Relaxed structures from a DFT study of the coincidence interface of RuAl(110) with O-terminated α-quartz SiO2(0001)

They can include metastable forms and reference structures, such as a clean host or a free molecule. Learned potentials proposed many of the starting structures, and made any amorphous part.

A slab (Al45O72Ru45Si30), relaxed in r2SCAN with the first 18 atoms held:
192
Lattice="0 8.4365 0 -14.9137 0 0 0 0 30.2904" pbc="T T F"
Si -10.472 2.587 23.124
Si -5.501 2.587 23.124
Si -0.53 2.587 23.124
Si -12.958 6.805 23.124
Si -7.987 6.805 23.124
Si -3.015 6.805 23.124
O -11.948 2.351 23.763
O -6.977 2.351 23.763
O -2.006 2.351 23.763
O -14.434 6.57 23.763
O -9.462 6.57 23.763
O -4.491 6.57 23.763
O -14.434 3.084 24.29
O -9.462 3.084 24.29
O -4.491 3.084 24.29
O -11.948 7.302 24.29
O -6.977 7.302 24.29
O -2.006 7.302 24.29
Ru -7.46 0.524 5.629
Ru -1.522 0.527 5.601
Al -3.022 2.635 5.626
Al -0.008 2.631 5.629
Ru -13.436 4.747 5.622
Ru -10.46 4.747 5.64
Ru -7.485 4.747 5.625
Ru -4.488 4.742 5.572
Ru -1.5 4.74 5.622
Al -5.977 6.846 5.642
Al -0.015 6.856 5.635
Ru -13.427 0.527 5.659
Ru -10.462 0.523 5.66
Ru -4.5 0.526 5.657
Al -11.932 2.638 5.652
Al -8.966 2.634 5.658
Al -5.988 2.641 5.663
Al -11.941 6.852 5.671
Al -8.967 6.855 5.659
Al -3.007 6.851 5.654
Al -8.949 0.526 7.717
Al -0.052 0.53 7.708
Ru -13.422 2.608 7.72
Ru -7.485 2.649 7.748
Ru -4.488 2.616 7.741
Ru -1.528 2.654 7.692
Al -14.876 4.745 7.727
Al -11.963 4.746 7.723
Al -9.009 4.746 7.731
Al -5.956 4.742 7.664
Al -3.014 4.754 7.673
Ru -7.453 6.844 7.733
Ru -1.496 6.842 7.726
Ru -13.457 6.879 7.74
Ru -4.499 6.884 7.741
Al -11.937 0.522 7.811
Al -6.015 0.534 7.773
Al -2.964 0.525 7.751
Ru -10.45 2.62 7.759
Ru -10.45 6.868 7.757
Al -0.052 2.645 9.66
Al -12.013 6.869 9.75
Al -11.917 2.576 9.803
Al -5.994 2.612 9.822
Ru -7.46 4.738 9.763
Ru -4.482 4.754 9.752
Ru -1.489 4.75 9.77
Al -8.882 6.822 9.763
Al -0.027 6.827 9.845
Al -2.983 6.869 9.79
Ru -13.495 0.515 9.936
Ru -7.56 0.54 9.889
Ru -4.473 0.529 9.853
Ru -1.454 0.516 9.876
Al -2.994 2.618 9.851
Al -8.978 2.663 9.85
Ru -13.377 4.707 9.928
Ru -10.535 4.76 9.891
Al -5.987 6.895 9.88
Ru -10.389 0.491 9.98
Al -2.961 4.657 11.743
Al -5.927 4.798 11.714
Ru -13.617 2.681 11.775
Al -8.945 4.708 11.786
Ru -10.486 6.884 11.759
Al -5.998 0.517 11.855
Ru -1.342 2.598 11.904
Al -0.093 4.836 11.921
Ru -12.015 0.578 12.024
Al -3.004 0.606 11.953
Ru -4.569 2.67 12
Ru -13.361 6.818 11.979
Ru -1.569 6.881 11.993
Ru -10.469 2.613 12.055
Ru -7.502 2.57 12.082
Ru -4.359 6.824 12.089
Ru -7.53 6.897 12.106
Al -14.86 0.532 12.577
Al -11.947 4.772 12.633
Al -9.082 0.474 12.667
Ru -7.254 4.807 13.716
Al -12.463 2.419 13.935
Al -2.769 2.825 13.895
Ru -9.432 5.905 13.903
Ru -11.624 7.324 13.851
Al -14.764 6.753 14.01
Ru -9.229 3.342 14.069
Al -5.848 7.302 14.105
Al -3.616 5.841 14.176
O -9.599 0.019 14.412
Al -6.5 2.036 14.38
O -14.807 0.065 14.492
O -12.27 4.16 14.451
O -2.651 4.456 14.822
O -5.495 0.471 14.977
O -6.148 3.653 15.095
O -3.177 1.747 15.154
O -8.061 1.869 15.257
O -0.408 5.773 15.282
O -5.07 6.02 15.326
O -12.923 1.675 15.405
O -10.769 6.106 15.433
Si -8.943 0.592 15.797
Si -11.588 4.762 15.839
Si -13.971 0.559 15.855
Si -4.12 0.765 15.965
Si -1.464 4.821 15.99
Si -5.879 4.835 16.206
O -10.558 3.585 16.309
O -13.158 7.664 16.324
O -7.973 7.906 16.425
O -3.283 7.87 16.372
O -0.788 3.464 16.467
O -10.011 1.12 16.875
O -7.193 5.5 16.86
O -0.074 1.05 16.998
O -12.644 5.182 16.969
O -2.345 5.562 17.095
O -4.784 1.422 17.248
O -4.964 4.079 17.257
Si -10.442 2.517 17.594
Si -12.976 6.652 17.622
Si -7.822 6.813 17.64
Si -0.557 2.431 17.719
Si -2.956 6.929 17.707
Si -5.272 2.706 18.094
O -11.871 2.355 18.278
O -6.839 2.491 18.334
O -9.258 6.498 18.27
O -1.981 2.241 18.437
O -14.385 6.55 18.364
O -4.361 6.622 18.394
O -11.766 7.169 18.538
O -9.334 3.073 18.602
O -14.349 3 18.71
O -6.795 7.386 18.722
O -1.877 7.529 18.72
O -4.393 2.886 19.388
Si -10.373 6.997 19.379
Si -12.907 2.844 19.454
Si -7.961 2.883 19.463
Si -5.407 7.135 19.541
Si -0.481 7.164 19.495
Si -2.821 2.772 19.74
O -14.811 0.108 20.044
O -12.428 4.255 20.04
O -9.925 8.405 20.011
O -4.859 0.093 20.114
O -2.302 4.228 20.126
O -7.489 4.273 20.109
O -8.092 1.708 20.532
O -10.515 5.893 20.521
O -12.941 1.75 20.617
O -5.589 5.981 20.628
O -0.624 6.082 20.66
O -2.783 1.664 20.887
Si -13.904 0.635 21.305
Si -9.02 0.574 21.254
Si -11.477 4.811 21.265
Si -6.517 4.829 21.315
Si -3.927 0.609 21.369
Si -1.451 4.875 21.365
O -10.551 3.643 21.85
O -3.067 7.789 21.837
O -8.072 7.856 21.842
O -5.586 3.654 21.871
O -0.496 3.711 21.911
O -13.004 7.878 21.868
O -14.874 1.241 22.413
O -9.943 1.225 22.381
O -12.398 5.46 22.393
O -4.912 1.226 22.453
O -7.445 5.432 22.455
O -2.445 5.415 22.486

A slab (Al45O72Ru45Si30), relaxed in r2SCAN with the first 18 atoms held:
192
Lattice="0 8.4365 0 -14.9137 0 0 0 0 30.2904" pbc="T T F"
Si -10.472 2.587 23.124
Si -5.501 2.587 23.124
Si -0.53 2.587 23.124
Si -12.958 6.805 23.124
Si -7.987 6.805 23.124
Si -3.015 6.805 23.124
O -11.948 2.351 23.763
O -6.977 2.351 23.763
O -2.006 2.351 23.763
O -14.434 6.57 23.763
O -9.462 6.57 23.763
O -4.491 6.57 23.763
O -14.434 3.084 24.29
O -9.462 3.084 24.29
O -4.491 3.084 24.29
O -11.948 7.302 24.29
O -6.977 7.302 24.29
O -2.006 7.302 24.29
Ru -4.39 4.781 5.547
Ru -13.32 0.564 5.637
Ru -10.358 0.562 5.644
Ru -7.361 0.562 5.611
Ru -4.4 0.566 5.638
Ru -1.422 0.568 5.578
Al -14.816 2.67 5.606
Al -11.826 2.674 5.639
Al -8.867 2.671 5.646
Al -5.893 2.68 5.639
Al -2.919 2.674 5.599
Ru -13.324 4.783 5.6
Ru -10.356 4.783 5.629
Ru -7.388 4.785 5.607
Ru -1.399 4.777 5.599
Al -14.829 6.893 5.612
Al -11.83 6.89 5.648
Al -8.871 6.893 5.64
Al -5.875 6.885 5.624
Al -2.905 6.89 5.635
Al -5.86 4.779 7.639
Al -2.918 4.789 7.648
Al -14.862 0.564 7.68
Al -8.85 0.561 7.702
Al -2.865 0.558 7.729
Ru -13.319 2.645 7.704
Ru -7.383 2.685 7.733
Ru -4.39 2.651 7.712
Ru -1.424 2.69 7.664
Al -14.766 4.781 7.692
Al -11.855 4.78 7.716
Al -8.91 4.78 7.724
Ru -13.345 6.916 7.709
Ru -10.349 6.902 7.746
Ru -7.357 6.879 7.709
Ru -4.394 6.918 7.724
Ru -1.398 6.876 7.702
Al -11.833 0.56 7.796
Al -5.915 0.568 7.755
Ru -10.348 2.657 7.751
Al -14.855 2.69 9.647
Ru -7.358 4.772 9.749
Ru -4.397 4.793 9.722
Ru -1.379 4.788 9.728
Al -11.913 6.911 9.739
Ru -4.374 0.565 9.831
Ru -1.352 0.56 9.843
Al -11.819 2.614 9.791
Al -5.893 2.648 9.808
Al -8.875 2.701 9.846
Al -2.904 2.655 9.813
Al -14.812 6.86 9.779
Al -8.777 6.862 9.75
Al -5.898 6.932 9.84
Al -2.883 6.912 9.802
Ru -13.398 0.552 9.918
Ru -7.463 0.584 9.871
Ru -13.276 4.751 9.907
Ru -10.428 4.793 9.904
Ru -10.29 0.527 9.969
Al -2.859 4.701 11.658
Al -5.857 4.829 11.727
Al -5.902 0.546 11.843
Ru -13.497 2.712 11.77
Al -8.791 4.754 11.795
Ru -10.38 6.896 11.75
Al -2.898 0.596 11.925
Ru -1.265 2.607 11.867
Al -0.001 4.826 11.906
Ru -11.917 0.598 12.012
Ru -4.456 2.714 11.962
Ru -13.277 6.852 11.973
Ru -4.333 6.864 12.017
Ru -1.338 6.935 11.956
Ru -10.363 2.65 12.051
Ru -7.381 2.593 12.092
Ru -7.432 6.928 12.054
Al -14.721 0.611 12.621
Al -11.878 4.796 12.619
Al -9.009 0.502 12.655
Ru -7.052 4.791 13.81
Al -2.779 6.237 13.794
Ru -11.537 7.304 13.824
Al -12.341 2.447 13.935
Al -2.676 2.962 13.882
Ru -9.269 5.959 13.899
Ru -9.142 3.429 14.022
Al -14.753 6.805 14.024
Al -5.642 7.282 14.067
Al -6.536 1.982 14.424
O -12.171 4.193 14.441
O -9.555 8.383 14.383
O -14.691 0.127 14.49
O -2.5 4.636 14.723
O -5.435 0.497 14.938
O -3.141 1.84 15.098
O -6.202 3.534 15.241
O -8.097 1.804 15.259
O -5.646 5.988 15.259
O -12.825 1.727 15.411
O -0.343 5.909 15.397
O -10.672 6.123 15.415
Si -8.966 0.532 15.805
Si -11.512 4.801 15.844
Si -13.878 0.619 15.865
Si -4.07 0.837 15.914
Si -1.422 4.905 16.012
O -10.515 3.606 16.331
Si -6.064 4.799 16.304
O -3.268 7.902 16.302
O -13.089 7.724 16.359
O -0.777 3.523 16.466
O -8.037 7.827 16.458
O -10.058 1.095 16.843
O -0.018 1.116 16.972
O -12.583 5.238 16.956
O -7.399 5.339 17.037
O -2.368 5.581 17.103
O -4.723 1.502 17.198
O -5.026 4.171 17.331
Si -10.435 2.502 17.582
Si -12.977 6.681 17.634
Si -0.529 2.478 17.708
Si -7.915 6.753 17.699
Si -2.974 6.97 17.67
Si -5.255 2.737 18.094
O -11.865 2.365 18.273
O -6.809 2.449 18.349
O -14.416 6.55 18.321
O -9.36 6.51 18.33
O -4.398 6.71 18.333
O -1.949 2.251 18.423
O -9.312 3.012 18.597
O -11.841 7.201 18.636
O -14.332 3.046 18.71
O -6.854 7.35 18.741
O -1.893 7.561 18.692
O -4.367 2.878 19.384
Si -10.435 7.033 19.448
Si -12.893 2.856 19.453
Si -7.94 2.859 19.462
Si -5.438 7.141 19.521
Si -0.498 7.172 19.466
Si -2.798 2.757 19.733
O -9.953 0.009 20.042
O -14.807 0.104 20.027
O -12.407 4.263 20.046
O -4.897 0.092 20.12
O -2.291 4.213 20.132
O -7.484 4.258 20.102
O -8.072 1.706 20.556
O -12.945 1.752 20.607
O -10.542 5.943 20.606
O -5.568 5.959 20.59
O -0.643 6.09 20.633
O -2.775 1.634 20.865
Si -13.906 0.632 21.293
Si -9.014 0.584 21.27
Si -11.486 4.814 21.292
Si -6.509 4.827 21.299
Si -3.937 0.602 21.358
Si -1.447 4.878 21.362
O -3.084 7.778 21.829
O -8.073 7.855 21.844
O -10.551 3.643 21.854
O -5.584 3.653 21.87
O -0.487 3.721 21.917
O -13.008 7.873 21.862
O -14.875 1.244 22.401
O -9.931 1.224 22.406
O -12.426 5.436 22.42
O -7.431 5.444 22.439
O -4.902 1.231 22.454
O -2.437 5.417 22.488

A slab (Al46O72Ru46Si30), relaxed in r2SCAN with the first 18 atoms held:
194
Lattice="0 8.4365 0 -14.9137 0 0 0 0 30.2904" pbc="T T F"
Si -11.898 1.631 23.124
Si -6.927 1.631 23.124
Si -1.956 1.631 23.124
Si -14.384 5.85 23.124
Si -9.413 5.85 23.124
Si -4.441 5.85 23.124
O -10.422 1.867 23.763
O -5.451 1.867 23.763
O -0.48 1.867 23.763
O -12.908 6.085 23.763
O -7.937 6.085 23.763
O -2.966 6.085 23.763
O -12.908 1.135 24.29
O -7.937 1.135 24.29
O -2.966 1.135 24.29
O -10.422 5.353 24.29
O -5.451 5.353 24.29
O -0.48 5.353 24.29
Al -13.711 1.754 5.346
Al -10.746 1.753 5.346
Al -4.765 1.759 5.318
Al -1.772 1.755 5.34
Ru -12.238 3.86 5.297
Ru -9.25 3.857 5.295
Ru -6.262 3.863 5.262
Ru -3.253 3.864 5.276
Ru -0.288 3.863 5.311
Al -13.721 5.972 5.337
Al -10.738 5.973 5.316
Al -7.769 5.977 5.304
Al -4.749 5.975 5.289
Al -1.77 5.976 5.312
Ru -12.241 8.083 5.302
Ru -9.25 8.088 5.276
Ru -6.259 8.089 5.27
Ru -3.257 8.089 5.265
Ru -0.286 8.083 5.291
Al -7.756 1.754 5.351
Al -4.751 3.87 7.341
Al -4.734 8.083 7.339
Ru -12.239 1.748 7.447
Ru -9.256 1.774 7.436
Ru -6.239 1.768 7.425
Ru -3.279 1.758 7.413
Ru -0.282 1.755 7.426
Al -13.704 3.863 7.418
Al -10.772 3.86 7.389
Al -7.734 3.863 7.372
Al -1.784 3.859 7.407
Ru -12.227 5.975 7.409
Ru -9.251 5.952 7.408
Ru -6.249 5.971 7.358
Ru -3.252 5.972 7.394
Ru -0.309 5.966 7.417
Al -13.732 8.076 7.406
Al -10.741 8.081 7.372
Al -7.763 8.087 7.351
Al -1.783 8.087 7.381
Al -7.698 5.99 9.423
Al -4.754 5.984 9.406
Ru -6.207 8.093 9.412
Al -7.722 1.745 9.493
Al -10.769 1.754 9.53
Al -1.788 1.767 9.464
Ru -9.215 3.851 9.512
Ru -6.231 3.857 9.512
Ru -3.308 3.868 9.494
Ru -0.285 3.862 9.513
Al -13.745 5.971 9.453
Al -10.744 5.962 9.494
Ru -12.239 8.067 9.517
Ru -9.281 8.072 9.469
Ru -3.254 8.082 9.495
Ru -0.327 8.074 9.516
Al -13.741 1.75 9.557
Al -4.738 1.757 9.566
Ru -12.22 3.867 9.575
Al -1.795 5.969 9.572
Al -7.713 8.107 11.303
Ru -7.756 4.011 11.548
Al -1.8 3.985 11.474
Al -13.752 8.114 11.514
Al -4.723 8.188 11.55
Ru -9.268 1.712 11.632
Al -10.574 3.834 11.63
Al -4.807 3.777 11.645
Al -1.801 7.952 11.641
Al -10.878 8.063 11.627
Ru -6.285 1.739 11.745
Ru -3.122 1.765 11.715
Al -13.776 3.761 11.658
Ru -12.341 5.919 11.691
Ru -9.168 6.015 11.653
Ru -6.116 6.027 11.662
Ru -3.443 5.961 11.678
Ru -12.262 1.743 11.785
Ru -0.457 1.747 11.791
Ru -0.183 5.95 11.774
Ru -10.702 5.911 13.499
Ru -9.106 8.07 13.489
Ru -6.787 8.119 13.504
Al -7.741 2.559 13.594
Ru -12 3.811 13.649
Al -4.657 1.661 13.731
Al -1.856 5.763 13.671
Ru -10.7 1.829 13.765
Al -13.819 1.257 13.85
Al -1.122 2.802 13.89
Al -6.43 5.46 13.979
Al -13.432 6.459 14.137
O -4.966 0.21 14.7
O -7.151 4.058 14.743
O -2.071 4.15 14.659
O -14.32 8.111 14.743
O -8.958 2.543 14.926
O -4.325 2.868 14.918
O -13.421 4.797 14.915
O -10.161 0.335 15.024
O -11.892 6.84 15.021
O -1.704 6.846 14.993
O -14.616 2.509 15.057
O -6.486 6.702 15.21
Si -3.303 3.739 15.77
Si -0.715 7.792 15.806
Si -8.282 3.645 15.912
Si -13.828 3.652 16.014
Si -11.094 7.859 16.007
Si -5.719 7.944 15.971
O -1.537 0.645 16.324
O -4.081 5.02 16.341
O -9.282 4.811 16.36
O -6.818 0.532 16.548
O -12.14 0.418 16.686
O -12.602 2.941 16.785
O -2.522 2.946 16.915
O -14.799 4.422 17.01
O -14.909 7.05 17.028
O -10.108 7.145 17.038
O -7.489 3.021 17.138
O -4.733 7.4 17.095
Si -1.947 1.601 17.613
Si -12.076 1.681 17.719
Si -9.467 5.802 17.676
Si -4.326 5.941 17.688
Si -6.982 1.61 17.771
Si -14.496 5.76 17.912
O -10.568 1.912 18.231
O -12.931 5.917 18.24
O -8.01 6.068 18.279
O -5.535 1.855 18.396
O -0.59 1.919 18.392
O -2.919 6.081 18.42
O -3.07 1.017 18.594
O -5.52 5.36 18.595
O -10.493 5.185 18.741
O -8.115 1.073 18.753
O -13.058 1.303 18.908
O -0.472 5.565 19.202
Si -9.551 1.401 19.442
Si -6.927 5.577 19.417
Si -4.426 1.311 19.466
Si -11.926 5.48 19.471
Si -14.524 1.399 19.591
Si -2.008 5.628 19.695
O -10.09 0.023 20.048
O -12.504 4.112 20.076
O -7.432 4.192 20.052
O -4.928 8.363 20.086
O -0.106 8.394 20.091
O -2.484 4.184 20.165
O -9.395 2.557 20.531
O -6.82 6.709 20.536
O -4.276 2.425 20.596
O -11.84 6.653 20.554
O -14.455 2.486 20.755
O -2.07 6.746 20.826
Si -13.426 3.6 21.338
Si -8.404 3.631 21.259
Si -10.951 7.816 21.286
Si -5.909 7.829 21.288
Si -3.446 3.596 21.35
Si -1.003 7.846 21.361
O -1.909 0.633 21.841
O -9.322 4.805 21.844
O -11.888 0.537 21.881
O -6.842 0.566 21.851
O -14.323 4.811 21.864
O -4.414 4.766 21.867
O -12.449 2.999 22.441
O -7.494 2.971 22.389
O -9.982 7.2 22.394
O -5 7.208 22.438
O -2.529 3.026 22.517
O -0.026 7.235 22.457

A slab (Al46O72Ru46Si30), relaxed in r2SCAN with the first 18 atoms held:
194
Lattice="0 8.4365 0 -14.9137 0 0 0 0 30.2904" pbc="T T F"
Si -11.898 1.631 23.124
Si -6.927 1.631 23.124
Si -1.956 1.631 23.124
Si -14.384 5.85 23.124
Si -9.413 5.85 23.124
Si -4.441 5.85 23.124
O -10.422 1.867 23.763
O -5.451 1.867 23.763
O -0.48 1.867 23.763
O -12.908 6.085 23.763
O -7.937 6.085 23.763
O -2.966 6.085 23.763
O -12.908 1.135 24.29
O -7.937 1.135 24.29
O -2.966 1.135 24.29
O -10.422 5.353 24.29
O -5.451 5.353 24.29
O -0.48 5.353 24.29
Al -4.587 1.803 5.332
Ru -12.057 3.91 5.323
Ru -9.078 3.9 5.311
Ru -6.092 3.903 5.271
Ru -3.069 3.911 5.287
Ru -0.111 3.906 5.33
Al -10.564 6.019 5.346
Al -7.595 6.02 5.324
Al -4.577 6.012 5.307
Al -1.585 6.024 5.334
Ru -12.067 8.125 5.323
Ru -9.073 8.131 5.296
Ru -6.082 8.127 5.289
Ru -3.088 8.127 5.289
Ru -0.101 8.129 5.311
Al -13.53 1.802 5.364
Al -10.572 1.796 5.36
Al -7.579 1.795 5.365
Al -1.596 1.792 5.354
Al -13.541 6.014 5.367
Al -4.574 3.908 7.343
Ru -9.081 1.818 7.446
Ru -6.063 1.806 7.437
Ru -3.101 1.792 7.425
Ru -0.104 1.798 7.442
Al -13.526 3.907 7.438
Al -10.585 3.907 7.418
Al -7.564 3.906 7.385
Al -1.606 3.9 7.421
Ru -12.051 6.016 7.447
Ru -9.075 6.005 7.427
Ru -6.078 6.008 7.38
Ru -3.076 6.014 7.406
Ru -0.123 6.008 7.445
Al -13.547 8.12 7.438
Al -10.575 8.127 7.385
Al -7.577 8.132 7.378
Al -4.579 8.123 7.375
Al -1.595 8.127 7.387
Ru -12.061 1.796 7.464
Al -7.533 6.037 9.447
Al -4.585 6.028 9.41
Al -10.594 1.812 9.546
Al -7.552 1.801 9.499
Al -1.615 1.814 9.483
Ru -9.03 3.909 9.537
Ru -6.05 3.892 9.505
Ru -3.135 3.899 9.497
Ru -0.099 3.904 9.53
Al -13.56 6.02 9.517
Al -10.563 6.01 9.528
Ru -9.12 8.129 9.468
Ru -6.05 8.128 9.474
Ru -3.062 8.125 9.492
Ru -0.149 8.119 9.536
Al -13.562 1.791 9.571
Al -4.567 1.792 9.573
Ru -12.046 3.905 9.597
Al -1.612 6.005 9.573
Ru -12.052 8.121 9.557
Al -7.659 8.25 11.341
Al -1.619 4.022 11.475
Al -13.565 8.125 11.539
Al -4.463 8.279 11.526
Al -10.417 3.911 11.638
Ru -7.508 4.109 11.583
Ru -3.265 5.993 11.63
Ru -9.11 1.816 11.651
Al -13.59 3.849 11.688
Al -4.631 3.791 11.652
Ru -12.084 5.964 11.727
Ru -9.016 6.062 11.667
Ru -5.929 6.102 11.69
Al -1.624 8.016 11.656
Al -10.641 8.12 11.684
Ru -12.109 1.785 11.83
Ru -6.129 1.781 11.764
Ru -2.943 1.827 11.767
Ru -0.266 1.799 11.789
Ru -0.049 6.003 11.814
Ru -6.342 7.823 13.306
Ru -8.918 8.092 13.547
Al -7.596 2.688 13.618
Ru -10.479 5.897 13.648
Ru -10.561 1.86 13.746
Ru -11.768 3.904 13.721
Al -1.765 5.767 13.694
Al -4.564 1.646 13.759
Al -13.782 1.266 13.865
Al -1.124 2.782 13.887
Al -7.552 5.71 13.916
Al -13.428 6.456 14.079
O -5.001 0.16 14.7
O -2.049 4.152 14.662
O -7.232 4.209 14.804
O -14.302 8.143 14.754
O -13.313 4.784 14.881
O -11.879 6.886 14.943
O -10.123 0.342 14.987
O -8.799 2.448 14.964
O -14.578 2.529 15.042
O -4.24 2.762 15.021
O -1.679 6.865 15.009
O -6.761 6.833 15.15
Si -3.263 3.741 15.802
Si -0.697 7.832 15.808
Si -8.281 3.625 15.963
Si -13.79 3.674 15.992
Si -11.078 7.874 15.959
Si -5.857 7.944 15.967
O -1.53 0.695 16.301
O -9.36 4.74 16.39
O -4.063 5.01 16.351
O -6.837 0.633 16.541
O -12.111 0.444 16.646
O -12.594 2.955 16.801
O -14.773 4.486 16.938
O -2.452 3.012 16.972
O -10.122 7.121 16.994
O -14.91 7.115 17.056
O -4.891 7.339 17.068
O -7.469 3.083 17.212
Si -1.923 1.625 17.619
Si -12.061 1.681 17.712
Si -9.501 5.787 17.675
Si -4.378 5.919 17.679
Si -6.971 1.655 17.81
Si -14.511 5.793 17.897
O -10.552 1.909 18.228
O -12.953 5.94 18.263
O -8.031 6.05 18.254
O -5.52 1.871 18.424
O -0.56 1.906 18.399
O -2.991 6.141 18.436
O -3.06 1.022 18.577
O -5.549 5.308 18.597
O -8.102 1.087 18.779
O -10.517 5.207 18.763
O -13.035 1.275 18.899
O -0.525 5.55 19.15
Si -6.953 5.564 19.406
Si -4.406 1.303 19.473
Si -9.551 1.396 19.451
Si -11.951 5.492 19.488
Si -14.498 1.379 19.594
Si -2.05 5.646 19.673
O -10.096 0.011 20.038
O -12.516 4.113 20.078
O -7.468 4.19 20.054
O -2.522 4.198 20.143
O -4.922 8.352 20.075
O -0.09 8.377 20.094
O -6.832 6.712 20.51
O -4.251 2.394 20.624
O -9.417 2.544 20.552
O -11.86 6.655 20.58
O -14.435 2.463 20.76
O -2.065 6.745 20.824
Si -13.428 3.596 21.345
Si -8.424 3.624 21.269
Si -10.953 7.816 21.29
Si -5.913 7.824 21.273
Si -3.441 3.595 21.353
Si -0.999 7.842 21.361
O -6.836 0.565 21.847
O -1.903 0.632 21.84
O -11.884 0.544 21.877
O -14.33 4.806 21.864
O -9.339 4.799 21.851
O -4.417 4.752 21.878
O -12.446 3.005 22.449
O -7.5 2.969 22.389
O -9.977 7.203 22.393
O -5.008 7.196 22.422
O -2.503 3.035 22.51
O -0.025 7.235 22.463

A slab (Al46O72Ru46Si30), relaxed in r2SCAN with the first 18 atoms held:
194
Lattice="0 8.4365 0 -14.9137 0 0 0 0 30.2904" pbc="T T F"
Si -11.898 1.631 23.124
Si -6.927 1.631 23.124
Si -1.956 1.631 23.124
Si -14.384 5.85 23.124
Si -9.413 5.85 23.124
Si -4.441 5.85 23.124
O -10.422 1.867 23.763
O -5.451 1.867 23.763
O -0.48 1.867 23.763
O -12.908 6.085 23.763
O -7.937 6.085 23.763
O -2.966 6.085 23.763
O -12.908 1.135 24.29
O -7.937 1.135 24.29
O -2.966 1.135 24.29
O -10.422 5.353 24.29
O -5.451 5.353 24.29
O -0.48 5.353 24.29
Al -8 1.855 5.318
Al -4.989 1.858 5.293
Al -1.968 1.862 5.322
Ru -6.492 3.974 5.332
Ru -3.485 3.971 5.344
Ru -12.462 8.185 5.335
Ru -9.489 8.187 5.305
Ru -6.488 8.182 5.295
Ru -3.474 8.188 5.287
Ru -0.487 8.19 5.336
Al -13.916 1.87 5.373
Al -10.981 1.857 5.361
Ru -12.44 3.98 5.371
Ru -9.482 3.969 5.363
Ru -0.501 3.976 5.351
Al -13.929 6.075 5.413
Al -10.958 6.083 5.406
Al -7.996 6.083 5.391
Al -4.982 6.082 5.38
Al -1.992 6.083 5.383
Al -4.949 8.2 7.348
Ru -9.489 1.868 7.428
Ru -6.488 1.879 7.368
Ru -3.477 1.892 7.372
Ru -0.49 1.869 7.441
Al -4.996 3.993 7.436
Al -13.93 8.189 7.448
Al -10.978 8.19 7.399
Al -7.998 8.194 7.362
Al -1.997 8.201 7.395
Ru -12.448 1.866 7.482
Al -13.937 3.979 7.474
Al -10.962 3.972 7.49
Al -7.981 3.981 7.456
Al -1.985 3.986 7.462
Ru -12.436 6.073 7.499
Ru -9.475 6.074 7.507
Ru -6.489 6.088 7.457
Ru -3.482 6.085 7.47
Ru -0.522 6.087 7.482
Al -8.015 1.848 9.437
Al -4.971 1.85 9.365
Ru -6.46 8.19 9.392
Al -1.976 1.869 9.454
Al -13.96 6.078 9.534
Al -4.988 6.057 9.547
Ru -12.427 8.176 9.546
Ru -9.507 8.164 9.485
Ru -3.458 8.197 9.494
Ru -0.533 8.201 9.542
Al -13.916 1.864 9.59
Al -10.973 1.862 9.59
Ru -6.481 3.939 9.577
Ru -12.457 3.965 9.605
Ru -9.465 3.952 9.607
Ru -3.497 3.957 9.572
Ru -0.51 3.964 9.594
Al -7.981 6.046 9.607
Al -1.997 6.072 9.649
Al -10.949 6.045 9.672
Al -7.918 8.234 11.315
Ru -6.442 1.914 11.491
Ru -3.501 1.868 11.522
Al -4.991 8.225 11.459
Al -13.961 8.306 11.517
Al -10.948 3.936 11.639
Al -10.968 8.164 11.631
Ru -9.366 1.815 11.721
Al -13.92 3.883 11.71
Al -7.971 4.028 11.663
Al -4.983 4.091 11.701
Al -2.038 4.071 11.656
Ru -6.493 6.148 11.749
Al -1.936 8.168 11.678
Ru -0.639 1.913 11.752
Ru -12.592 6.106 11.771
Ru -0.359 6.078 11.843
Ru -3.538 6.191 11.757
Ru -12.403 1.818 11.893
Ru -9.514 6.104 12.035
Ru -6.437 0.068 13.489
Ru -5.002 2.193 13.537
Ru -8.807 7.922 13.538
Ru -3.633 0.033 13.619
Ru -7.746 2.179 13.682
Ru -2.416 2.221 13.705
Al -14.151 1.624 13.819
Al -1.966 5.888 13.789
Al -10.677 1.839 13.885
Al -11.319 5.597 13.897
Al -13.651 7.013 13.922
Al -7.316 5.671 14.055
O -10.346 0.217 14.667
O -7.55 4.013 14.709
O -2.267 4.414 14.732
O -14.547 8.412 14.704
O -11.928 4.239 14.82
O -2.028 7.27 14.903
O -5.145 8.121 14.941
O -9.492 2.561 15.034
O -12.143 6.894 15.021
O -14.066 2.706 15.132
O -4.026 2.635 15.23
O -7.028 6.462 15.581
Si -13.123 3.789 15.84
Si -0.913 8.095 15.768
Si -8.594 3.582 15.936
Si -3.259 3.888 15.935
Si -11.172 7.933 15.89
Si -6.138 7.652 16.187
O -1.636 0.995 16.283
O -14.084 5.04 16.284
O -4.302 4.997 16.439
O -12.044 0.658 16.547
O -9.456 4.813 16.459
O -7.043 0.484 16.59
O -10.159 7.206 16.886
O -0.224 7.272 16.954
O -7.717 2.921 17.088
O -12.427 3.163 17.159
O -2.386 3.312 17.157
O -5.138 7.281 17.37
Si -14.457 5.937 17.612
Si -1.934 1.846 17.683
Si -9.568 5.899 17.684
Si -7.077 1.598 17.786
Si -11.985 1.746 17.793
Si -4.539 5.847 17.824
O -10.471 1.842 18.315
O -5.593 1.88 18.312
O -8.12 6.131 18.334
O -0.534 1.941 18.433
O -13.07 6.239 18.365
O -3.109 6.075 18.481
O -3.098 1.168 18.559
O -0.612 5.299 18.618
O -5.664 5.155 18.731
O -10.636 5.391 18.751
O -8.051 1.076 18.935
O -12.989 1.213 18.906
Si -4.485 1.378 19.413
Si -1.963 5.541 19.506
Si -12.063 5.612 19.503
Si -7.066 5.554 19.472
Si -9.526 1.326 19.557
Si -14.448 1.389 19.592
O -12.577 4.187 20.034
O -2.419 4.138 20.12
O -7.64 4.181 20.062
O -10.088 8.355 20.072
O -4.958 8.43 20.073
O -0.025 8.393 20.101
O -4.343 2.501 20.541
O -1.812 6.645 20.645
O -6.844 6.706 20.557
O -9.474 2.444 20.697
O -11.93 6.655 20.704
O -14.392 2.461 20.768
Si -13.411 3.618 21.334
Si -8.498 3.586 21.324
Si -3.428 3.61 21.297
Si -10.97 7.799 21.337
Si -5.913 7.84 21.273
Si -0.943 7.826 21.332
O -4.361 4.791 21.85
O -11.881 0.558 21.881
O -6.851 0.565 21.861
O -1.9 0.562 21.864
O -14.339 4.807 21.864
O -9.405 4.776 21.884
O -12.415 3.019 22.427
O -7.5 2.985 22.415
O -9.978 7.216 22.44
O -4.991 7.205 22.411
O -2.533 2.99 22.459
O -0.003 7.245 22.48
